Relaxed point defects in ZnN6 (P21/c)

Each is one defect in a periodic cell, named by the atoms that it adds and removes. Nearby atoms may have rearranged, and its site needn't be the most stable one. Unless it was free, the lattice is the bulk crystal's, which may come from another functional.

One interstitial Zn atom (N96Zn17, charge -4), loosely relaxed in r2SCAN+rVV10:
113
Lattice="-6.1083 0 6.7497 -7.6254 0 -6.8129 0 -16.0526 0" pbc="T T T"
N -7.364 -4.036 -6.058
Zn -7.695 -14.853 -5.666
N -7.331 -0.747 -5.614
N -7.299 -4.944 -5.361
N -5.867 -12.772 -5.12
N -5.746 -8.728 -4.727
N -5.79 -11.746 -4.605
N -7.247 -5.916 -4.627
N -6.927 -1.366 -4.649
N -9.34 -11.886 -4.42
N -9.164 -8.646 -4.414
Zn -5.46 -6.756 -4.223
Zn -8.965 -6.645 -4.024
N -9.937 -1.791 -3.948
N -6.551 -1.959 -3.743
N -7.82 -14.7 -3.433
Zn -5.737 -9.477 -2.884
N -4.474 -13.776 -2.844
N -8.593 -4.091 -2.517
N -10.817 -14.966 -2.408
N -7.365 -15.038 -2.412
N -10.918 -10.3 -2.448
N -7.445 -10.343 -2.419
N -3.939 -10.141 -2.372
Zn -9.171 -9.283 -2.386
N -5.667 -7.525 -2.31
N -5.181 -4.361 -2.299
N -4.051 -14.51 -2.067
N -8.925 -7.309 -2.14
N -7.35 -11.369 -1.768
N -10.891 -11.319 -1.777
N -8.4 -3.243 -1.758
N -5.043 -3.369 -1.735
N -11.812 -3.249 -1.747
Zn -3.299 -1.141 -1.588
N -3.816 -11.034 -1.545
N -6.898 -15.408 -1.387
N -10.348 -15.344 -1.382
N -11.891 -7.142 -1.374
N -1.575 -7.032 -1.366
N -5.068 -7.126 -1.332
N -3.611 -15.253 -1.212
N -7.251 -12.335 -1.157
N -8.424 -6.731 -1.19
N -10.81 -12.267 -1.138
N -4.918 -2.312 -1.131
N -11.705 -2.219 -1.095
N -1.42 -2.134 -1.123
N -8.257 -2.327 -0.968
N -3.698 -11.855 -0.756
N -11.476 -6.821 -0.351
N -4.511 -6.738 -0.402
N -1.117 -6.757 -0.345
N -7.955 -6.162 -0.312
N -9.292 -9.614 -0.16
N -5.878 -9.657 0.047
N -12.756 -9.602 0.028
Zn -6.496 -2.134 0.084
Zn -10.088 -2.116 0.169
Zn -6.984 -14.721 0.447
N -2.374 -9.492 0.358
Zn -10.406 -14.902 0.544
N -2.993 -4.032 0.691
Zn -3.548 -14.86 0.838
N -8.861 -9.186 0.837
N -8.676 -13.846 0.985
N -5.27 -13.807 1.008
N -12.324 -9.181 1.008
N -5.467 -9.162 1.004
N -3.29 -0.735 0.988
N -12.051 -13.856 1.088
N -1.819 -13.858 1.087
N -9.852 -3.762 1.162
N -10.482 -4.841 1.33
N -10.023 -0.56 1.331
N -6.592 -0.456 1.259
N -1.972 -9.088 1.36
N -3.001 -4.925 1.406
N -8.615 -12.802 1.606
N -5.96 -4.459 1.593
N -6.658 -3.382 1.565
N -5.229 -12.807 1.698
N -1.783 -12.845 1.762
N -8.416 -8.716 1.829
N -5.033 -8.644 2.002
N -2.789 -1.256 1.959
N -8.561 -11.817 2.199
N -3.034 -5.889 2.16
N -10.019 -5.741 2.167
N -5.164 -11.862 2.349
N -6.372 -5.479 2.295
Zn -8.432 -3.072 2.309
N -6.119 -0.684 2.353
Zn -4.872 -6.613 2.535
N -9.773 -0.526 2.613
Zn -8.213 -5.7 2.846
N -9.146 -1.48 3.223
N -3.636 -14.629 3.378
N -5.65 -0.982 3.361
Zn -8.407 -9.193 3.724
Zn -4.973 -9.427 3.839
N -7.07 -14.247 3.866
N -6.754 -10.141 4.332
N -8.163 -7.286 4.297
N -4.697 -7.507 4.367
N -4.275 -4.217 4.454
N -7.915 -4.275 4.703
N -6.636 -14.771 4.798
N -6.718 -11.095 5.096
N -7.669 -3.238 5.162
N -6.175 -15.318 5.774
N -6.637 -11.974 5.826
Zn -5.774 -1.229 5.97

One interstitial Zn atom (N96Zn17, charge +1, atomic moments summing to 0.7 μB), loosely relaxed in r2SCAN+rVV10:
113
Lattice="-6.1083 0 6.7497 -7.6254 0 -6.8129 0 -16.0526 0" pbc="T T T"
Zn -7.652 -14.699 -6.031
N -7.384 -3.786 -5.924
N -7.498 -0.609 -5.605
N -7.283 -4.716 -5.258
N -5.841 -12.888 -4.861
N -9.116 -8.561 -4.635
N -5.644 -8.547 -4.622
N -7.207 -5.708 -4.557
N -7.035 -1.108 -4.597
N -9.306 -11.801 -4.548
Zn -8.919 -6.608 -4.119
Zn -5.484 -6.578 -4.099
N -5.719 -12.114 -4.026
N -9.991 -1.645 -3.577
N -6.616 -1.578 -3.638
N -7.848 -14.71 -3.368
N -3.913 -14.932 -3.301
Zn -9.013 -9.354 -2.762
Zn -5.661 -9.3 -2.73
N -7.376 -15.023 -2.37
N -8.572 -4.082 -2.387
N -10.85 -15.134 -2.346
N -10.811 -10.211 -2.325
N -7.324 -10.197 -2.314
N -3.948 -10.236 -2.312
N -8.937 -7.375 -2.254
N -3.776 -15.247 -2.186
N -5.449 -7.355 -2.234
N -5.44 -4.237 -2.169
N -10.744 -11.306 -1.847
N -3.977 -11.323 -1.766
N -11.874 -3.184 -1.777
N -8.472 -3.116 -1.781
N -7.08 -11.253 -1.689
N -5.285 -3.258 -1.599
N -10.594 -12.377 -1.442
N -10.354 -15.408 -1.267
N -6.884 -15.3 -1.288
N -4.006 -12.357 -1.265
N -1.598 -2.139 -1.265
N -7.625 -12.213 -1.169
N -11.919 -6.878 -1.236
N -8.483 -6.926 -1.223
N -5.013 -6.924 -1.19
N -1.608 -6.886 -1.193
N -3.636 -15.598 -1.058
N -11.85 -2.148 -1.121
N -8.418 -2.075 -1.143
N -5.125 -2.196 -1.009
Zn -10.15 -1.29 -0.61
Zn -6.76 -1.165 -0.579
Zn -3.336 -1.645 -0.462
Zn -6.64 -13.585 -0.257
N -8.061 -6.507 -0.239
N -4.603 -6.513 -0.197
N -11.528 -6.444 -0.247
N -1.182 -6.425 -0.23
Zn -10.365 -13.809 -0.094
N -12.55 -9.565 0.151
N -2.327 -9.513 0.184
N -9.205 -9.66 0.255
N -5.705 -9.7 0.291
N -9.991 -4.01 0.565
Zn -3.531 -14.798 0.839
N -3.128 -3.811 0.795
N -12.04 -13.721 0.99
N -8.673 -13.725 1.013
N -6.68 -3.761 1.018
N -1.804 -13.851 1.078
N -5.233 -13.758 1.091
N -12.167 -9.06 1.113
N -8.785 -9.152 1.199
N -5.303 -9.168 1.227
N -1.92 -9.043 1.153
N -9.862 -0.757 1.304
N -3.254 -0.693 1.267
N -6.897 -0.554 1.346
N -9.916 -4.827 1.365
N -3.056 -4.726 1.488
N -6.547 -4.744 1.595
N -1.753 -12.791 1.692
N -8.542 -12.746 1.762
N -5.129 -12.868 1.932
Zn -8.452 -15.45 2.035
N -8.333 -8.634 2.198
N -4.866 -8.618 2.218
N -6.446 -5.79 2.215
N -9.867 -5.705 2.214
N -3 -5.699 2.21
N -9.812 -1.602 2.192
N -6.26 -1.102 2.234
N -2.793 -1.18 2.279
N -8.359 -11.852 2.446
Zn -8.177 -6.664 2.632
Zn -4.711 -6.638 2.615
N -5.013 -12.07 2.745
N -9.74 -2.342 3.067
N -5.669 -1.597 3.083
N -3.702 -14.834 3.467
N -7.129 -14.706 3.576
Zn -8.342 -9.325 4.127
Zn -4.927 -9.276 4.13
N -7.745 -4.224 4.352
N -4.305 -4.142 4.414
N -6.612 -10.215 4.515
N -8.174 -7.365 4.541
N -4.714 -7.335 4.536
N -6.655 -15.077 4.57
N -7.708 -3.227 4.907
N -6.545 -11.256 5.146
N -6.128 -15.442 5.576
N -6.459 -12.241 5.729
Zn -5.991 -1.435 6.152

One interstitial Zn atom (N96Zn17, charge -1, atomic moments summing to 0.7 μB), loosely relaxed in r2SCAN+rVV10:
113
Lattice="-6.1083 0 6.7497 -7.6254 0 -6.8129 0 -16.0526 0" pbc="T T T"
Zn -7.695 -14.688 -6.026
N -7.39 -3.808 -5.959
N -7.48 -0.61 -5.544
N -7.286 -4.741 -5.301
N -5.901 -12.697 -5.118
N -5.774 -11.646 -4.674
N -9.049 -8.573 -4.655
N -5.508 -8.479 -4.644
N -7.2 -5.739 -4.603
N -7.046 -1.118 -4.534
N -9.226 -11.84 -4.342
Zn -8.915 -6.638 -4.176
Zn -5.456 -6.529 -4.088
N -6.641 -1.606 -3.575
N -10.073 -1.532 -3.615
N -7.924 -14.789 -3.096
N -4.471 -14.585 -3.129
Zn -9.075 -9.346 -2.776
Zn -5.452 -9.247 -2.775
N -7.217 -10.103 -2.476
N -8.647 -4.115 -2.433
N -5.224 -4.13 -2.421
N -3.87 -10.292 -2.31
N -10.817 -10.131 -2.338
N -8.89 -7.353 -2.273
N -4.009 -14.994 -2.157
N -5.477 -7.306 -2.223
N -7.477 -15.115 -2.086
N -7.125 -11.247 -2.098
N -10.858 -15.031 -2.049
N -10.976 -11.282 -1.887
N -11.929 -3.158 -1.855
N -8.552 -3.177 -1.779
N -5.137 -3.201 -1.754
N -7.246 -12.339 -1.695
N -3.856 -11.265 -1.58
N -10.523 -12.291 -1.442
N -11.909 -6.767 -1.322
N -8.465 -6.889 -1.242
N -5.028 -6.845 -1.197
N -3.52 -15.43 -1.139
N -11.868 -2.195 -1.107
N -8.476 -2.169 -1.096
N -5.063 -2.202 -1.057
N -1.603 -2.211 -1.061
N -10.363 -15.41 -1.008
N -7.004 -15.447 -1.021
N -3.796 -12.176 -0.882
Zn -3.321 -1.353 -0.638
Zn -10.18 -1.318 -0.563
N -1.283 -6.651 -0.55
Zn -6.767 -1.351 -0.532
Zn -8.873 -12.354 -0.421
N -11.509 -6.262 -0.368
N -8.06 -6.441 -0.261
N -4.622 -6.399 -0.219
N -5.599 -9.615 0.121
N -12.566 -9.34 0.123
N -2.305 -9.613 0.226
Zn -3.555 -14.664 0.738
N -8.553 -9.514 0.782
N -8.626 -10.882 0.861
N -3.192 -3.775 0.908
Zn -10.26 -14.662 1.007
Zn -7.1 -14.667 0.97
N -9.969 -3.723 0.963
N -6.695 -3.734 1.016
N -8.669 -13.507 1.135
N -5.306 -9.113 1.114
N -12.107 -8.92 1.089
N -12.084 -13.817 1.152
N -5.28 -13.838 1.201
N -1.815 -13.838 1.217
N -1.883 -9.095 1.16
N -3.342 -0.581 1.23
N -10.156 -0.601 1.324
N -6.807 -0.604 1.331
N -9.886 -4.712 1.543
N -3.076 -4.728 1.534
N -6.578 -4.736 1.569
N -5.172 -12.805 1.848
N -8.332 -8.855 1.831
N -1.724 -12.806 1.866
N -8.478 -11.407 2.112
N -5.003 -8.585 2.162
Zn -8.178 -6.943 2.182
N -9.823 -5.757 2.163
N -6.492 -5.799 2.153
N -3.001 -5.748 2.2
N -2.878 -1.066 2.24
N -8.528 -12.669 2.271
N -9.739 -1.126 2.333
N -6.322 -1.096 2.326
N -5.054 -11.837 2.45
Zn -4.752 -6.621 2.586
N -9.347 -1.624 3.292
N -5.867 -1.56 3.273
N -7.046 -14.676 3.612
Zn -8.23 -9.766 3.57
N -3.693 -14.668 3.774
Zn -4.906 -9.273 4.097
N -8.131 -7.623 4.171
N -4.404 -4.048 4.242
N -7.858 -4.156 4.342
N -6.556 -10.29 4.517
N -4.708 -7.293 4.488
N -6.647 -15.052 4.622
N -7.773 -3.221 4.997
N -7.753 -7.118 5.202
N -6.462 -11.248 5.263
N -6.225 -15.47 5.677
N -6.365 -12.14 5.979
Zn -5.988 -1.381 6.151

One interstitial N atom (N97Zn16, charge +1), loosely relaxed in r2SCAN+rVV10:
113
Lattice="-6.1083 0 6.7497 -7.6254 0 -6.8129 0 -16.0526 0" pbc="T T T"
Zn -7.715 -14.6 -6.254
N -7.635 -3.77 -5.83
N -7.534 -0.498 -5.697
N -7.478 -4.723 -5.212
N -5.942 -12.808 -4.986
N -5.9 -8.88 -4.704
N -7.085 -0.942 -4.665
Zn -5.739 -6.889 -4.615
N -9.204 -11.784 -4.495
N -9.138 -8.553 -4.508
N -7.297 -5.722 -4.537
N -5.855 -11.93 -4.256
Zn -8.934 -6.618 -3.915
N -10.098 -1.47 -3.754
N -6.663 -1.365 -3.682
N -7.825 -14.36 -3.159
N -4.386 -14.191 -3.189
Zn -5.552 -9.388 -2.792
Zn -8.992 -9.453 -2.734
N -5.125 -7.379 -2.749
N -5.478 -4.099 -2.61
N -10.732 -10.321 -2.352
N -10.895 -14.691 -2.332
N -3.979 -14.725 -2.261
N -7.407 -14.854 -2.207
N -3.891 -10.278 -2.231
N -7.259 -10.189 -2.182
N -8.789 -7.477 -2.09
N -8.675 -4.408 -1.996
N -5.284 -3.178 -1.955
N -4.725 -6.79 -1.757
N -12.078 -3.345 -1.789
N -10.642 -11.321 -1.654
N -8.572 -3.306 -1.686
Zn -10.23 -1.215 -1.747
N -3.829 -11.253 -1.498
N -7.159 -11.182 -1.474
Zn -3.375 -1.223 -1.541
N -10.473 -15.344 -1.389
N -1.624 -3.301 -1.427
N -11.971 -2.206 -1.38
N -3.539 -15.314 -1.287
N -5.097 -2.193 -1.254
N -8.514 -2.139 -1.336
N -6.96 -15.372 -1.206
N -1.674 -2.126 -1.094
N -10.507 -12.237 -0.981
N -8.33 -7.098 -1.042
N -11.645 -7.162 -0.904
N -3.725 -12.158 -0.805
N -7.042 -12.105 -0.805
N -4.337 -6.271 -0.81
Zn -6.801 -1.293 -0.801
N -0.873 -6.788 -0.272
N -7.901 -6.738 -0.033
N -12.623 -10.096 0.12
N -11.197 -6.842 0.12
N -9.245 -9.768 0.156
N -5.537 -9.042 0.185
N -2.305 -9.487 0.284
Zn -10.406 -14.655 0.507
Zn -3.539 -14.622 0.587
N -10.335 -3.354 0.578
Zn -6.959 -14.701 0.721
N -6.695 -3.877 0.798
N -12.109 -13.764 1.006
N -8.697 -13.808 1.035
N -11.02 -4.086 1.049
N -3.238 -3.805 0.992
N -5.252 -13.791 1.119
N -1.815 -13.799 1.098
N -12.331 -9.506 1.061
N -8.788 -9.318 1.106
N -6.816 -0.627 1.102
N -10.307 -0.487 1.171
N -3.492 -0.5 1.175
N -1.925 -9.028 1.266
N -5.267 -8.727 1.256
N -6.43 -4.745 1.497
N -5.199 -12.684 1.627
N -1.711 -12.755 1.723
N -3.081 -4.713 1.669
N -8.627 -12.832 1.762
N -5.114 -11.641 2.098
N -8.317 -8.85 2.121
N -6.403 -1.184 2.095
N -2.991 -0.953 2.142
N -6.22 -5.692 2.238
N -9.821 -0.862 2.184
N -5.016 -8.364 2.393
Zn -7.562 -7.08 2.409
N -2.956 -5.691 2.401
N -8.522 -11.926 2.458
N -9.136 -5.56 2.629
N -9.17 -4.493 2.932
N -6.024 -1.724 3.038
Zn -4.616 -6.4 3.145
N -9.319 -1.308 3.143
N -7.113 -14.606 3.457
N -3.666 -14.066 3.606
Zn -8.261 -9.533 4.025
Zn -4.828 -9.493 4.017
N -6.65 -15.016 4.426
N -7.747 -7.599 4.395
N -6.532 -10.378 4.463
N -4.547 -4.438 4.677
N -4.443 -7.497 4.842
N -7.678 -4.409 5.033
N -6.484 -11.445 5.054
N -6.159 -15.432 5.453
N -7.352 -7.18 5.463
N -6.422 -12.435 5.624
Zn -6.025 -1.308 6.038

One interstitial N atom (N97Zn16, charge +3), loosely relaxed in r2SCAN+rVV10:
113
Lattice="-6.1083 0 6.7497 -7.6254 0 -6.8129 0 -16.0526 0" pbc="T T T"
Zn -7.646 -14.631 -6.248
N -7.334 -3.687 -5.886
N -6.442 -8.98 -5.67
N -7.462 -0.507 -5.629
N -7.192 -4.619 -5.234
N -5.88 -12.694 -5.135
N -5.958 -8.502 -4.709
N -9.396 -8.481 -4.628
N -7.079 -5.632 -4.556
N -7.032 -0.934 -4.577
N -9.369 -11.79 -4.509
N -5.778 -11.712 -4.548
Zn -8.823 -6.529 -4.242
N -10.099 -1.786 -3.81
N -6.624 -1.346 -3.585
Zn -5.429 -5.924 -3.51
N -4.338 -14.465 -3.236
Zn -5.452 -9.245 -3.019
N -7.682 -14.186 -2.926
Zn -9.839 -8.909 -2.751
N -7.23 -10.36 -2.471
N -8.59 -4.253 -2.421
N -10.737 -15.036 -2.294
N -3.922 -14.945 -2.278
N -3.956 -10.227 -2.322
N -8.762 -7.349 -2.336
N -11.079 -10.25 -2.229
N -5.361 -7.426 -2.21
N -5.286 -4.389 -2.152
N -7.892 -11.191 -2.14
N -7.307 -14.75 -1.996
N -8.504 -3.259 -1.856
N -3.889 -11.276 -1.702
N -11.968 -3.328 -1.688
N -5.146 -3.331 -1.719
N -10.779 -11.287 -1.649
N -3.474 -15.452 -1.27
N -8.325 -6.946 -1.274
N -8.44 -2.202 -1.254
N -10.344 -15.477 -1.237
N -1.547 -2.253 -1.217
N -11.872 -2.234 -1.208
N -5.035 -2.247 -1.216
N -10.509 -12.263 -1.12
N -3.775 -12.238 -1.091
N -4.896 -7.195 -1.101
N -11.615 -6.946 -1.101
N -1.483 -6.948 -1.121
N -6.895 -15.347 -1.02
Zn -3.277 -1.364 -0.87
Zn -6.751 -1.273 -0.846
Zn -10.126 -1.361 -0.718
N -7.884 -6.566 -0.286
N -6.46 -12.232 -0.159
N -4.469 -6.971 -0.062
N -11.194 -6.51 -0.136
N -1.07 -6.506 -0.143
N -13.078 -9.417 0.135
N -2.587 -9.529 0.23
N -9.376 -9.347 0.163
N -6.21 -9.962 0.414
N -6.19 -11.3 0.452
N -3.191 -4.043 0.506
Zn -3.387 -14.807 0.638
Zn -10.349 -14.686 0.627
N -6.526 -4.093 0.678
N -9.952 -3.876 0.689
Zn -6.986 -14.954 1.045
N -1.74 -13.791 1.036
N -12.06 -13.734 0.985
N -8.619 -13.785 1.081
N -3.272 -0.705 1.057
N -10.13 -0.591 1.142
N -5.156 -13.942 1.199
N -2.197 -9.013 1.181
N -8.967 -8.921 1.154
N -6.73 -0.86 1.154
N -5.607 -9.444 1.407
N -3.055 -4.774 1.378
N -6.392 -4.915 1.461
N -9.849 -4.689 1.49
N -8.564 -12.769 1.749
N -1.743 -12.76 1.693
N -5.039 -12.963 1.89
N -6.248 -1.471 2.086
N -2.855 -1.254 2.058
N -5.138 -8.749 2.161
N -8.517 -8.478 2.187
N -9.737 -1.113 2.163
N -6.296 -5.824 2.289
N -9.789 -5.575 2.332
N -2.93 -5.567 2.304
N -5.005 -11.932 2.417
N -8.463 -11.794 2.353
Zn -8.111 -6.517 2.771
N -5.801 -2.06 2.966
N -9.363 -1.622 3.124
Zn -4.615 -5.878 3.316
N -7.019 -14.837 3.39
N -3.482 -14.615 3.516
Zn -8.364 -9.317 4.015
N -6.59 -15.178 4.406
N -6.69 -10.262 4.367
N -7.791 -4.296 4.352
N -8.012 -7.405 4.587
N -4.42 -7.406 4.639
N -4.481 -4.389 4.702
N -6.65 -11.391 4.851
N -7.706 -3.308 4.926
Zn -5.142 -9.243 4.992
N -6.564 -12.445 5.284
N -6.151 -15.521 5.473
Zn -5.998 -1.405 6.155

One interstitial N atom (N97Zn16, charge -1), loosely relaxed in r2SCAN+rVV10:
113
Lattice="-6.1083 0 6.7497 -7.6254 0 -6.8129 0 -16.0526 0" pbc="T T T"
Zn -7.69 -14.6 -6.228
N -7.317 -3.709 -5.785
N -7.519 -0.522 -5.625
N -7.238 -4.706 -5.219
N -5.937 -12.858 -4.884
N -5.666 -8.783 -4.614
N -9.125 -8.568 -4.643
N -7.157 -5.756 -4.611
N -7.083 -0.956 -4.582
Zn -5.418 -6.802 -4.547
N -9.283 -11.823 -4.448
N -5.878 -11.97 -4.163
Zn -8.868 -6.616 -4.156
N -10.047 -1.677 -3.666
N -6.676 -1.363 -3.587
N -7.84 -14.517 -3.156
N -4.376 -14.543 -3.132
N -5.233 -3.893 -2.883
Zn -9.255 -9.307 -2.747
Zn -5.706 -9.261 -2.624
N -5.463 -7.278 -2.464
N -10.937 -10.27 -2.448
N -8.556 -4.206 -2.422
N -7.485 -10.117 -2.3
N -8.995 -7.343 -2.262
N -10.748 -15.143 -2.238
N -3.966 -14.996 -2.158
N -7.398 -14.948 -2.188
N -3.998 -10.186 -2.193
N -5.126 -3.102 -2.063
N -7.463 -11.218 -1.768
N -11.968 -3.256 -1.793
N -8.481 -3.248 -1.799
N -10.825 -11.258 -1.739
N -3.919 -11.237 -1.581
N -5.018 -6.587 -1.567
N -7.417 -12.245 -1.263
N -8.463 -6.935 -1.252
N -10.335 -15.534 -1.17
N -6.92 -15.403 -1.17
N -1.617 -6.884 -1.186
N -5.043 -2.239 -1.199
N -3.526 -15.482 -1.138
N -10.745 -12.193 -1.071
N -11.927 -6.981 -1.059
N -11.884 -2.231 -1.136
N -8.43 -2.22 -1.141
N -1.58 -2.236 -1.127
N -3.816 -12.22 -0.998
N -4.6 -5.918 -0.73
Zn -3.33 -1.427 -0.678
Zn -6.721 -1.33 -0.715
Zn -10.151 -1.443 -0.605
N -7.967 -6.542 -0.293
N -1.243 -6.383 -0.221
N -11.434 -6.66 -0.049
N -2.161 -9.594 0.148
N -9.22 -9.587 0.217
N -5.846 -10.23 0.261
N -12.674 -9.918 0.268
Zn -10.385 -14.684 0.645
Zn -3.498 -14.763 0.742
Zn -6.949 -14.655 0.705
N -4.711 -8.348 0.753
N -9.941 -3.785 0.909
N -3.155 -3.76 0.911
N -6.532 -3.84 0.955
N -12.089 -13.82 1.112
N -8.678 -13.803 1.095
N -1.803 -13.846 1.142
N -1.833 -9.089 1.128
N -5.207 -13.867 1.238
N -12.241 -9.364 1.176
N -8.805 -9.132 1.19
N -3.3 -0.685 1.193
N -10.18 -0.598 1.216
N -6.73 -0.6 1.167
N -6.093 -10.738 1.261
N -9.83 -4.756 1.515
N -6.431 -4.793 1.587
N -3.043 -4.689 1.577
N -8.683 -12.818 1.823
N -1.744 -12.801 1.772
N -4.672 -8.341 1.928
N -5.094 -13.105 2.182
N -8.364 -8.658 2.214
N -9.771 -5.781 2.165
N -2.844 -1.19 2.195
N -9.7 -1.054 2.23
N -6.276 -1.1 2.174
N -6.348 -5.81 2.257
N -2.949 -5.678 2.281
N -8.674 -11.902 2.508
Zn -8.079 -6.698 2.643
Zn -4.608 -6.569 2.931
N -4.929 -12.425 3.092
N -5.851 -1.573 3.133
Zn -5.093 -10.042 3.168
N -9.247 -1.487 3.193
N -3.507 -14.792 3.552
N -7.155 -14.643 3.559
Zn -8.337 -9.374 4.142
N -7.866 -4.154 4.247
N -6.695 -10.417 4.445
N -4.455 -4.209 4.393
N -6.67 -15.05 4.519
N -8.123 -7.401 4.544
N -4.795 -7.331 4.733
N -7.76 -3.231 4.917
N -6.626 -11.389 5.171
N -6.156 -15.477 5.528
N -6.49 -12.316 5.842
Zn -5.989 -1.381 6.129

One interstitial N atom (N97Zn16, charge -3), loosely relaxed in r2SCAN+rVV10:
113
Lattice="-6.1083 0 6.7497 -7.6254 0 -6.8129 0 -16.0526 0" pbc="T T T"
Zn -7.671 -14.765 -6.153
N -7.294 -4.093 -6.074
N -7.47 -0.703 -5.886
N -6.194 -9.25 -5.312
N -7.237 -4.959 -5.324
N -5.9 -12.942 -4.926
N -6.988 -1.224 -4.907
N -9.304 -8.648 -4.532
N -7.199 -5.884 -4.526
N -9.228 -11.99 -4.33
N -5.839 -12.008 -4.265
N -5.728 -8.773 -4.301
Zn -8.951 -6.71 -4.152
Zn -5.486 -6.843 -4.071
N -6.54 -1.719 -3.967
N -9.962 -1.524 -3.572
N -7.82 -14.997 -3.297
N -4.256 -14.579 -3.145
Zn -9.379 -9.29 -2.61
N -5.25 -3.979 -2.473
N -11.023 -10.367 -2.439
N -7.607 -10.221 -2.356
N -8.445 -4.043 -2.382
N -7.341 -15.171 -2.263
N -10.766 -14.997 -2.228
N -3.839 -15.028 -2.168
N -3.968 -10.265 -2.173
N -8.955 -7.361 -2.216
N -7.56 -11.377 -2.054
N -5.516 -7.328 -2.063
N -7.447 -12.502 -1.796
Zn -5.736 -9.318 -1.842
N -5.145 -3.064 -1.791
N -10.901 -11.33 -1.7
N -11.776 -3.282 -1.686
N -8.366 -3.095 -1.741
N -3.746 -11.343 -1.639
N -10.292 -15.405 -1.188
N -6.855 -15.284 -1.157
N -3.503 -12.356 -1.158
N -11.882 -7.077 -1.196
N -1.599 -7.145 -1.204
N -8.528 -6.86 -1.2
N -5.013 -6.666 -1.175
N -3.391 -15.471 -1.137
N -1.583 -2.274 -1.09
N -11.773 -2.216 -1.089
N -8.324 -2.078 -1.067
N -5.035 -2.077 -1.08
N -10.77 -12.223 -0.99
Zn -10.094 -1.292 -0.67
Zn -3.253 -1.358 -0.591
Zn -6.664 -1.098 -0.455
N -4.536 -6.02 -0.354
N -11.451 -6.76 -0.159
N -1.207 -6.728 -0.205
N -8.117 -6.376 -0.241
Zn -6.641 -13.195 -0.053
N -5.955 -9.839 0.121
N -9.37 -9.488 0.067
N -2.322 -9.725 0.28
N -12.741 -9.737 0.488
N -6.019 -11.167 0.614
Zn -10.184 -14.583 0.655
N -5.566 -8.741 0.714
Zn -3.633 -14.713 0.824
N -8.594 -13.44 0.918
N -8.924 -9.071 1.044
N -10.009 -3.888 1.013
N -6.549 -3.821 0.953
N -12.03 -13.946 1.123
N -5.159 -13.62 1.056
N -1.775 -13.942 1.156
N -3.186 -3.729 1.184
N -9.984 -0.503 1.184
N -2.014 -9.197 1.252
N -3.296 -0.639 1.276
N -6.707 -0.696 1.453
N -5.118 -11.397 1.635
N -9.949 -4.842 1.649
N -6.504 -4.758 1.619
N -8.677 -12.533 1.724
N -3.103 -4.747 1.712
N -1.689 -12.936 1.839
N -4.718 -12.62 1.817
N -5.19 -8.623 1.969
N -8.463 -8.646 2.075
N -9.627 -1.042 2.206
N -9.89 -5.854 2.328
N -6.447 -5.754 2.315
N -3.049 -5.829 2.265
N -2.799 -1.094 2.278
N -6.243 -1.16 2.434
N -8.663 -11.653 2.464
Zn -4.753 -6.887 2.666
Zn -8.118 -6.733 2.667
Zn -5.011 -10.118 3.143
N -9.292 -1.564 3.175
N -5.79 -1.594 3.424
N -3.591 -14.622 3.597
N -7.105 -14.116 3.663
Zn -8.341 -9.561 3.876
N -6.635 -10.456 4.37
N -6.641 -14.71 4.527
N -8.137 -7.579 4.501
N -7.952 -4.325 4.506
N -4.705 -7.446 4.575
N -4.209 -4.285 4.574
N -7.823 -3.328 5.061
N -6.53 -11.324 5.219
N -6.139 -15.319 5.457
Zn -5.935 -1.262 5.59
N -6.382 -12.134 6.021
